Relaxed structures: Fd-3m Ge(110) on F-43m AlAs(110)

1 cell of Ge(110) on 1 of AlAs(110), with [1-10] along [1-10]; the film is strained by +0.2% and +0.2% in the plane and +0.0% along its normal. The learned potential PET-MAD placed the film on the substrate, for up to three pairs of terminations. DFT then relaxed up to 6 Å on each side of the interface, with the rest of the substrate held and the rest of the film rigid, and the same atoms of each slab alone.

The strained slab of Fd-3m Ge(110) alone (Ge22H2), relaxed in r2SCAN+rVV10:
24
Lattice="4.0073 0 0 0 5.6672 0 0 0 35.84" pbc="T T F"
Ge 3.991 1.358 7.158
Ge 1.987 2.588 7.93
Ge 3.994 0.221 9.424
Ge 1.99 4.455 9.472
Ge 3.995 1.593 11.468
Ge 1.992 3.016 11.493
Ge 3.996 0.194 13.49
Ge 1.993 4.445 13.49
Ge 3.996 1.611 15.491
Ge 1.993 3.028 15.491
Ge 3.996 0.194 17.492
Ge 1.993 4.445 17.492
Ge 3.996 1.611 19.493
Ge 1.993 3.028 19.493
Ge 3.996 0.194 21.494
Ge 1.993 4.445 21.494
Ge 3.999 1.611 23.493
Ge 1.995 3.027 23.492
Ge 4 0.194 25.492
Ge 1.996 4.445 25.491
Ge 4 1.633 27.46
Ge 1.996 3.01 27.46
H 4.004 0.727 28.706
H 1.998 3.913 28.708
